Relaxed point defects in CaBi2Te4 (R-3m)

Each is one defect in a periodic cell, named by the atoms that it adds and removes. Nearby atoms may have rearranged, and its site needn't be the most stable one. Unless it was free, the lattice is the bulk crystal's, which may come from another functional.

One Te vacancy (Bi18Ca9Te35), relaxed in r2SCAN+rVV10:
62
Lattice="6.6337 11.4899 0 -13.2674 0 0 -8.8449 -10.2132 14.2321" pbc="T T T"
Ca -6.629 3.827 0.01
Ca -2.212 3.838 -0.001
Ca 2.209 3.838 -0.001
Ca -4.412 7.653 0.004
Ca -0.005 7.663 0.043
Ca 4.415 7.658 -0.001
Ca -2.2 11.485 0.004
Ca 2.204 11.487 -0.001
Te -11.063 1.275 1.841
Te -2.208 1.275 1.845
Te -6.636 8.944 1.841
Te -6.632 1.268 1.861
Te -8.854 5.112 1.855
Te -4.414 5.109 1.861
Te -0.002 5.072 1.917
Te -2.246 8.957 1.924
Te 2.24 8.956 1.917
Bi -6.634 -1.27 3.939
Bi -11.203 -1.192 3.924
Bi -2.068 -1.192 3.925
Bi -0.002 2.387 3.925
Bi -8.856 2.551 3.934
Bi -4.417 2.55 3.94
Bi -6.637 6.394 3.934
Bi -2.217 6.381 3.939
Bi 2.213 6.382 3.937
Te -15.458 -3.772 5.578
Te -11.084 -3.771 5.579
Te -6.636 -3.828 5.611
Te -8.91 -0.005 5.579
Te -4.363 -0.007 5.581
Te -11.095 3.783 5.578
Te -6.639 3.833 5.608
Te -2.176 3.782 5.581
Te -8.845 -2.553 8.633
Te -4.418 -2.557 8.641
Te -13.265 -2.532 8.627
Te -11.074 1.264 8.627
Te -6.634 1.27 8.622
Te -2.184 1.261 8.623
Te -8.85 5.109 8.636
Te -4.416 5.11 8.622
Te 0.005 5.105 8.641
Bi -17.692 -5.106 10.327
Bi -13.265 -5.103 10.301
Bi -8.844 -5.105 10.312
Bi -15.472 -1.278 10.318
Bi -11.056 -1.277 10.316
Bi -6.634 -1.278 10.312
Bi -13.263 2.549 10.318
Bi -8.847 2.55 10.301
Bi -4.418 2.551 10.291
Te -17.684 -7.663 12.384
Te -13.262 -7.663 12.36
Te -8.85 -7.653 12.375
Te -15.474 -3.833 12.384
Te -11.043 -3.827 12.387
Te -6.647 -3.822 12.389
Te -13.258 -0.005 12.384
Te -8.841 -0.013 12.387
Te -4.431 0.001 12.375
Ca -2.214 1.278 14.21
